Relaxed structures: Pmmn RuB2(001) on I41/amd ScVO4(101)

7 cells of RuB2(001) on 3 of ScVO4(101), with [110] along [1-1-1]; the film is strained by +4.3% and −4.4% in the plane and +0.1% along its normal. The learned potential PET-MAD placed the film on the substrate, for up to three pairs of terminations. DFT then relaxed up to 6 Å on each side of the interface, with the rest of the substrate held and the rest of the film rigid, and the same atoms of each slab alone.

The interface (84 B, 96 O, 42 Ru, 24 Sc and 24 V atoms), relaxed in r2SCAN+rVV10:
270
Lattice="5.6838 0 0 -0.7455 16.3206 0 0 0 43.2" pbc="T T F"
O 5.568 2.417 7.031
O 3.918 4.631 7.034
O 1.531 7.858 7.031
O -0.12 10.071 7.034
O 3.177 13.298 7.031
O 1.526 15.511 7.034
Sc 1.305 0.971 7.276
Sc 2.951 6.411 7.276
Sc 4.597 11.851 7.276
O 1.236 5.14 7.545
O 2.882 10.58 7.545
O 4.528 16.02 7.545
O 2.872 2.129 7.729
O 4.518 7.569 7.729
O 0.48 13.009 7.729
V 4.252 3.157 7.799
V 0.215 8.597 7.799
V 1.861 14.038 7.799
V 1.338 5.213 9.191
V 2.984 10.653 9.191
V 4.63 16.093 9.191
O 1.099 0.815 9.282
O 2.745 6.256 9.282
O 4.391 11.696 9.282
O 4.392 3.26 9.53
O 0.354 8.7 9.53
O 2 14.141 9.53
O 3.98 0.384 9.944
O 1.516 3.7 9.943
O -0.058 5.824 9.944
O 3.162 9.14 9.943
O 1.588 11.264 9.944
O 4.808 14.58 9.943
Sc 2.608 1.938 10.256
Sc 4.255 7.378 10.256
Sc 0.217 12.819 10.256
Sc 5.363 3.982 11.358
Sc 1.326 9.422 11.358
Sc 2.972 14.862 11.358
O 2.27 0.042 11.729
O 0.699 2.161 11.729
O 3.916 5.482 11.729
O 2.345 7.601 11.729
O -0.122 10.922 11.729
O 3.991 13.041 11.729
O 3.551 2.635 11.959
O 5.197 8.075 11.959
O 1.159 13.516 11.959
O 1.179 5.093 12.446
O 2.825 10.534 12.446
O 4.471 15.974 12.446
V 0.901 0.668 12.512
V 2.547 6.109 12.512
V 4.193 11.549 12.512
V 3.743 2.778 13.647
V -0.295 8.218 13.647
V 1.351 13.658 13.647
O 5.111 3.793 13.713
O 1.073 9.233 13.713
O 2.719 14.673 13.713
O 1.092 0.811 14.2
O 2.739 6.251 14.2
O 4.385 11.691 14.2
O 3.934 1.29 14.458
O 2.374 3.392 14.458
O -0.103 6.731 14.458
O 4.021 8.832 14.458
O 1.543 12.171 14.458
O -0.017 14.272 14.458
Sc 0.901 4.887 14.782
Sc 2.547 10.327 14.782
Sc 4.193 15.767 14.782
Sc 2.096 1.556 15.917
Sc 3.743 6.996 15.917
Sc -0.295 12.436 15.917
O 0.623 3.051 16.241
O 4.747 5.152 16.241
O 2.269 8.491 16.241
O 0.709 10.593 16.241
O 3.915 13.931 16.241
O 2.355 16.033 16.241
O 0.259 0.192 16.499
O 1.905 5.632 16.499
O 3.551 11.072 16.499
O 3.57 2.65 16.986
O 5.216 8.09 16.986
O 1.179 13.53 16.986
V 4.938 3.665 17.052
V 0.901 9.105 17.052
V 2.547 14.546 17.052
V 0.45 0.334 18.187
V 2.096 5.774 18.187
V 3.743 11.215 18.187
O 1.818 1.35 18.253
O 3.465 6.79 18.253
O 5.111 12.23 18.253
O 5.108 3.803 18.747
O 1.055 9.212 18.748
O 2.678 14.691 18.76
O 2.375 11.848 18.938
O -0.13 15.155 18.948
O 4.734 0.948 18.968
O 2.254 4.286 18.998
O 0.712 6.395 18.994
O 3.872 9.697 19.008
Sc 0.885 13.351 19.299
Sc 3.333 2.476 19.357
Sc 4.967 7.909 19.399
Sc 2.07 10.015 20.335
Sc 0.374 4.667 20.388
Sc 3.607 15.486 20.443
O 0.588 11.518 20.617
O 2.994 0.826 20.784
O 4.644 6.228 20.82
O 4.624 13.661 20.788
O 1.32 2.855 20.982
O 4.283 3.491 21.101
O 3.018 8.257 21.127
O 0.359 8.793 21.119
O 1.693 14 21.116
O 0.257 0.265 21.35
O 3.514 11.068 21.43
O 1.867 5.687 21.54
V 4.907 12.12 21.455
V 1.601 1.336 21.662
V 3.261 6.687 21.759
O 3.08 15.408 22.691
V 4.269 3.466 22.831
V 0.494 8.846 22.833
V 1.829 14.198 22.807
O -0.479 12.052 23.092
O 4.636 1.929 23.308
Sc 5.443 0.074 23.356
O 1.597 1.171 23.388
O 2.645 3.694 23.439
O 5.454 4.612 23.374
O 3.477 6.452 23.445
O 1.687 10.012 23.363
O 0.89 7.347 23.534
O 4.661 9.121 23.519
Sc 3.555 10.828 23.517
O 2.561 12.836 23.546
O 0.339 14.71 23.546
Sc 1.588 5.426 23.799
Ru 4.397 5.644 25.436
Ru 1.453 1.002 25.503
Ru 2.926 3.297 25.533
Ru 0.182 7.974 25.503
Ru 1.672 10.281 25.533
Ru 3.232 12.672 25.553
Ru 4.905 14.906 25.556
B 5.017 0.542 26.2
B 0.805 2.892 26.231
B 4.967 3.723 26.249
B 2.312 5.212 26.237
B 0.781 6.056 26.239
B 2.322 8.39 26.239
B 3.816 10.732 26.229
B 3.494 1.389 26.276
B 3.829 7.544 26.251
B -0.363 9.879 26.287
B 1.191 12.208 26.295
B -0.347 12.971 26.277
B 2.773 14.626 26.254
B 1.234 15.395 26.285
B 2.221 0.552 27.417
B 0.59 1.407 27.389
B 3.728 2.876 27.427
B 2.084 3.724 27.396
B 5.214 5.198 27.373
B 3.586 6.069 27.37
B 1.04 7.547 27.384
B 5.074 8.396 27.421
B 2.543 9.869 27.401
B 0.918 10.731 27.438
B 4.082 12.2 27.424
B 2.446 13.075 27.426
B -0.01 14.52 27.433
B 4.02 15.397 27.409
Ru 1.557 5.638 28.245
Ru 4.26 0.972 28.268
Ru 0.063 3.311 28.269
Ru 3.059 7.959 28.27
Ru 4.564 10.296 28.279
Ru 0.437 12.621 28.311
Ru 1.985 14.979 28.298
Ru 1.376 0.977 29.472
Ru 2.897 3.311 29.473
Ru 4.414 5.641 29.459
Ru 0.242 7.971 29.468
Ru 1.761 10.299 29.478
Ru 3.279 12.631 29.48
Ru 4.803 14.963 29.475
B 5.035 0.537 30.325
B 3.403 1.414 30.323
B 0.868 2.869 30.325
B 4.921 3.745 30.323
B 2.386 5.2 30.325
B 0.754 6.077 30.323
B 3.903 7.532 30.325
B 2.272 8.409 30.323
B -0.263 9.863 30.325
B 3.789 10.74 30.323
B 1.254 12.195 30.325
B -0.377 13.072 30.323
B 2.772 14.526 30.325
B 1.14 15.403 30.323
B 2.194 0.536 31.44
B 0.562 1.414 31.442
B 3.711 2.867 31.44
B 2.079 3.746 31.442
B 5.229 5.199 31.44
B 3.596 6.077 31.442
B 1.062 7.53 31.44
B 5.114 8.409 31.442
B 2.58 9.862 31.44
B 0.947 10.74 31.442
B 4.097 12.193 31.44
B 2.465 13.072 31.442
B -0.069 14.525 31.44
B 3.982 15.403 31.442
Ru 4.219 0.977 32.294
Ru 0.052 3.308 32.294
Ru 1.57 5.64 32.294
Ru 3.087 7.971 32.294
Ru 4.604 10.303 32.294
Ru 0.438 12.634 32.294
Ru 1.956 14.966 32.294
Ru 1.377 0.975 33.469
Ru 2.895 3.306 33.469
Ru 4.412 5.638 33.469
Ru 0.246 7.969 33.469
Ru 1.763 10.301 33.469
Ru 3.281 12.632 33.469
Ru 4.798 14.964 33.469
B 5.058 0.537 34.343
B 3.38 1.411 34.344
B 0.891 2.869 34.343
B 4.898 3.743 34.344
B 2.409 5.2 34.343
B 0.731 6.074 34.344
B 3.926 7.532 34.343
B 2.249 8.406 34.344
B -0.24 9.863 34.343
B 3.766 10.737 34.344
B 1.277 12.195 34.343
B -0.4 13.069 34.344
B 2.795 14.526 34.343
B 1.117 15.4 34.344
B 2.136 0.577 35.511
B 0.617 1.369 35.507
B 3.653 2.909 35.511
B 2.135 3.701 35.507
B 5.171 5.24 35.511
B 3.652 6.032 35.507
B 1.005 7.572 35.511
B 5.17 8.364 35.507
B 2.522 9.903 35.511
B 1.003 10.695 35.507
B 4.039 12.235 35.511
B 2.521 13.027 35.507
B -0.127 14.566 35.511
B 4.038 15.358 35.507
Ru 4.222 0.975 36.168
Ru 0.056 3.307 36.168
Ru 1.573 5.638 36.168
Ru 3.091 7.97 36.168
Ru 4.608 10.301 36.168
Ru 0.441 12.633 36.168
Ru 1.959 14.964 36.168

The strained slab of Pmmn RuB2(001) alone (84 B and 42 Ru atoms), relaxed in r2SCAN+rVV10:
126
Lattice="5.6838 0 0 -0.7455 16.3206 0 0 0 24" pbc="T T F"
Ru 1.339 1.011 6.692
Ru 2.856 3.342 6.692
Ru 4.374 5.674 6.692
Ru 0.207 8.005 6.692
Ru 1.725 10.337 6.692
Ru 3.242 12.668 6.692
Ru 4.76 15 6.692
B 4.947 0.604 7.362
B 3.413 1.416 7.361
B 0.781 2.935 7.362
B 4.931 3.747 7.361
B 2.298 5.267 7.361
B 0.764 6.079 7.361
B 3.815 7.598 7.361
B 2.282 8.41 7.361
B -0.351 9.93 7.362
B 3.799 10.742 7.361
B 1.167 12.261 7.362
B -0.367 13.073 7.361
B 2.684 14.593 7.362
B 1.15 15.405 7.361
B 2.173 0.571 8.533
B 0.502 1.448 8.533
B 3.69 2.902 8.533
B 2.02 3.78 8.533
B 5.208 5.234 8.533
B 3.537 6.112 8.533
B 1.041 7.565 8.533
B 5.055 8.443 8.533
B 2.559 9.897 8.533
B 0.888 10.775 8.533
B 4.076 12.228 8.533
B 2.406 13.106 8.533
B -0.09 14.56 8.533
B 3.923 15.438 8.533
Ru 4.181 1.012 9.396
Ru 0.015 3.343 9.396
Ru 1.533 5.675 9.396
Ru 3.05 8.006 9.396
Ru 4.567 10.338 9.396
Ru 0.401 12.669 9.396
Ru 1.919 15.001 9.396
Ru 1.332 1.005 10.585
Ru 2.85 3.336 10.585
Ru 4.367 5.668 10.585
Ru 0.201 7.999 10.585
Ru 1.718 10.331 10.585
Ru 3.236 12.662 10.585
Ru 4.753 14.994 10.585
B 4.991 0.568 11.443
B 3.36 1.444 11.442
B 0.825 2.899 11.443
B 4.877 3.776 11.442
B 2.342 5.231 11.443
B 0.711 6.107 11.442
B 3.86 7.562 11.443
B 2.228 8.439 11.442
B -0.307 9.894 11.443
B 3.745 10.77 11.442
B 1.211 12.225 11.443
B -0.421 13.102 11.442
B 2.728 14.557 11.443
B 1.097 15.433 11.442
B 2.15 0.566 12.558
B 0.518 1.445 12.56
B 3.668 2.898 12.558
B 2.035 3.776 12.56
B 5.185 5.229 12.558
B 3.553 6.108 12.56
B 1.019 7.561 12.558
B 5.07 8.439 12.56
B 2.536 9.892 12.558
B 0.904 10.771 12.56
B 4.054 12.224 12.558
B 2.421 13.102 12.56
B -0.113 14.555 12.558
B 3.939 15.434 12.56
Ru 4.175 1.007 13.413
Ru 0.009 3.339 13.413
Ru 1.526 5.67 13.413
Ru 3.044 8.002 13.413
Ru 4.561 10.333 13.413
Ru 0.395 12.665 13.413
Ru 1.912 14.996 13.413
Ru 1.334 1.005 14.587
Ru 2.851 3.336 14.587
Ru 4.368 5.668 14.587
Ru 0.202 8 14.587
Ru 1.72 10.331 14.587
Ru 3.237 12.663 14.587
Ru 4.754 14.994 14.587
B 5.014 0.568 15.462
B 3.337 1.442 15.463
B 0.848 2.899 15.462
B 4.854 3.773 15.463
B 2.365 5.231 15.462
B 0.688 6.104 15.463
B 3.883 7.562 15.462
B 2.205 8.436 15.463
B -0.284 9.894 15.462
B 3.723 10.768 15.463
B 1.234 12.225 15.462
B -0.444 13.099 15.463
B 2.751 14.557 15.462
B 1.074 15.431 15.463
B 2.092 0.608 16.629
B 0.574 1.4 16.626
B 3.61 2.939 16.629
B 2.091 3.731 16.626
B 5.127 5.271 16.629
B 3.609 6.063 16.626
B 0.961 7.602 16.629
B 5.126 8.394 16.626
B 2.478 9.934 16.629
B 0.96 10.726 16.626
B 3.996 12.265 16.629
B 2.477 13.057 16.626
B -0.171 14.597 16.629
B 3.995 15.389 16.626
Ru 4.178 1.006 17.286
Ru 0.012 3.337 17.286
Ru 1.53 5.669 17.286
Ru 3.047 8 17.286
Ru 4.564 10.332 17.286
Ru 0.398 12.663 17.286
Ru 1.915 14.995 17.286
